Relaxed structures: P63mc BeO(10-10) on P-3m1 BaMg2As2(0001)

3 cells of BeO(10-10) on 2 of BaMg2As2(0001), with [0001] along [11-20]; the film is strained by +2.3% and −4.1% in the plane and +0.7% along its normal. The learned potential PET-MAD placed the film on the substrate, for up to three pairs of terminations. DFT then relaxed up to 6 Å on each side of the interface, with the rest of the substrate held and the rest of the film rigid, and the same atoms of each slab alone.

The interface (12 As, 6 Ba, 42 Be, 12 Mg and 42 O atoms), relaxed in r2SCAN+rVV10:
114
Lattice="4.468 0 0 0 7.7389 0 0 0 51.2" pbc="T T F"
Mg 2.23 1.292 6.657
Mg 4.464 5.161 6.657
As 4.465 2.58 7.234
As 2.231 6.449 7.234
Ba 0.002 0.005 9.431
Ba 2.236 3.874 9.431
As 2.234 1.29 11.537
As 0 5.159 11.537
Mg 0 2.58 12.336
Mg 2.234 6.449 12.336
Mg 2.234 1.29 14.233
Mg 0 5.159 14.233
As 0 2.58 15.031
As 2.234 6.449 15.031
Ba 0 0 17.149
Ba 2.234 3.869 17.149
As 2.234 1.29 19.266
As 0 5.159 19.266
Mg 0 2.58 20.064
Mg 2.234 6.449 20.064
Mg 2.234 1.29 21.962
Mg 0 5.159 21.962
As 0 2.58 22.76
As 2.234 6.449 22.76
Ba 2.188 3.83 24.922
Ba 4.465 7.723 24.851
As 4.057 5.211 27.115
As 2.775 1.394 27.168
Mg 1.745 6.591 27.672
Mg 0.655 2.725 28.027
Be 2.874 1.454 29.631
O 1.38 4.003 29.722
O 1.452 6.625 29.711
O 1.29 1.506 29.779
Be 2.933 4.066 29.809
Be 2.982 6.612 29.955
Be 0.785 0.192 30.433
O 3.569 2.761 30.432
Be 0.815 5.315 30.409
O 3.584 0.19 30.468
O 3.613 5.319 30.53
Be 0.788 2.757 30.556
O 1.346 0.171 32.039
Be 3.009 2.748 32.041
O 1.356 5.33 32.034
Be 3.007 0.189 32.054
O 1.347 2.758 32.079
Be 3.015 5.325 32.09
Be 0.786 1.454 32.839
O 3.579 1.467 32.838
O 3.582 4.035 32.848
Be 0.789 4.051 32.843
Be 0.792 6.621 32.824
O 3.58 6.628 32.844
O 1.345 1.46 34.379
Be 3.017 1.464 34.394
O 1.345 4.04 34.379
Be 3.017 4.044 34.394
O 1.345 6.62 34.379
Be 3.017 6.623 34.394
Be 0.783 0.172 35.18
O 3.58 0.172 35.196
Be 0.783 2.752 35.18
O 3.58 2.752 35.196
Be 0.783 5.332 35.18
O 3.58 5.332 35.196
O 1.345 0.17 36.724
Be 3.017 0.174 36.739
O 1.345 2.75 36.724
Be 3.017 2.754 36.739
O 1.345 5.33 36.724
Be 3.017 5.333 36.739
Be 0.783 1.462 37.525
O 3.58 1.462 37.541
Be 0.783 4.042 37.525
O 3.58 4.042 37.541
Be 0.783 6.622 37.525
O 3.58 6.621 37.541
O 1.345 1.46 39.069
Be 3.017 1.464 39.084
O 1.345 4.04 39.069
Be 3.017 4.044 39.084
O 1.345 6.62 39.069
Be 3.017 6.623 39.084
Be 0.783 0.172 39.87
O 3.58 0.172 39.886
Be 0.783 2.752 39.87
O 3.58 2.752 39.886
Be 0.783 5.332 39.87
O 3.58 5.332 39.886
O 1.35 0.172 41.415
Be 3.029 0.173 41.435
O 1.35 2.751 41.415
Be 3.029 2.752 41.435
O 1.35 5.331 41.415
Be 3.029 5.332 41.435
Be 0.765 1.462 42.167
O 3.585 1.463 42.214
Be 0.765 4.042 42.167
O 3.585 4.042 42.214
Be 0.765 6.621 42.167
O 3.585 6.622 42.214
O 1.346 1.463 43.79
O 1.346 4.043 43.79
O 1.346 6.622 43.79
Be 3.026 1.462 43.864
Be 3.026 4.042 43.864
Be 3.026 6.622 43.864
Be 0.621 0.173 44.286
Be 0.621 2.753 44.286
Be 0.621 5.333 44.286
O 3.608 0.172 44.525
O 3.608 2.752 44.525
O 3.608 5.331 44.525

The strained slab of P63mc BeO(10-10) alone (42 Be and 42 O atoms), relaxed in r2SCAN+rVV10:
84
Lattice="4.468 0 0 0 7.7389 0 0 0 28" pbc="T T F"
O 1.327 1.433 6.599
O 1.327 4.013 6.599
O 1.327 6.593 6.599
Be 2.806 1.434 6.825
Be 2.806 4.013 6.825
Be 2.806 6.593 6.825
Be 0.742 0.144 7.251
O 3.528 0.144 7.328
Be 0.742 2.723 7.25
O 3.528 2.723 7.328
Be 0.742 5.303 7.251
O 3.528 5.303 7.328
O 1.301 0.144 8.914
O 1.302 2.723 8.914
O 1.301 5.303 8.914
Be 2.95 0.144 8.954
Be 2.95 2.724 8.954
Be 2.95 5.303 8.954
Be 0.747 1.433 9.691
O 3.531 1.433 9.711
Be 0.748 4.012 9.69
O 3.532 4.013 9.711
Be 0.748 6.592 9.69
O 3.532 6.593 9.711
O 1.297 1.431 11.247
O 1.297 4.011 11.247
O 1.297 6.59 11.247
Be 2.969 1.435 11.261
Be 2.969 4.014 11.261
Be 2.969 6.594 11.261
Be 0.735 0.143 12.048
Be 0.735 2.723 12.048
Be 0.735 5.303 12.048
O 3.532 0.143 12.063
O 3.532 2.723 12.063
O 3.532 5.302 12.063
O 1.297 0.141 13.592
Be 2.969 0.145 13.607
O 1.297 2.721 13.592
Be 2.969 2.725 13.607
O 1.297 5.301 13.592
Be 2.969 5.304 13.607
Be 0.735 1.433 14.393
O 3.532 1.433 14.408
Be 0.735 4.013 14.393
O 3.532 4.013 14.408
Be 0.735 6.592 14.393
O 3.532 6.592 14.408
O 1.297 1.431 15.937
O 1.297 4.011 15.937
O 1.297 6.59 15.937
Be 2.969 1.435 15.952
Be 2.969 4.014 15.952
Be 2.969 6.594 15.952
Be 0.735 0.143 16.738
Be 0.735 2.723 16.738
Be 0.735 5.303 16.738
O 3.532 0.143 16.754
O 3.532 2.723 16.754
O 3.532 5.302 16.754
O 1.301 0.143 18.283
Be 2.98 0.144 18.303
O 1.301 2.722 18.283
Be 2.98 2.723 18.303
O 1.301 5.302 18.283
Be 2.98 5.303 18.303
Be 0.716 1.433 19.035
Be 0.716 4.012 19.035
Be 0.716 6.592 19.035
O 3.537 1.433 19.082
O 3.537 4.013 19.082
O 3.537 6.593 19.082
O 1.298 1.434 20.658
Be 2.977 1.433 20.732
O 1.298 4.013 20.658
Be 2.977 4.013 20.732
O 1.298 6.593 20.658
Be 2.977 6.592 20.732
Be 0.572 0.144 21.154
Be 0.572 2.724 21.154
Be 0.572 5.303 21.154
O 3.56 0.143 21.393
O 3.56 2.723 21.393
O 3.56 5.302 21.393
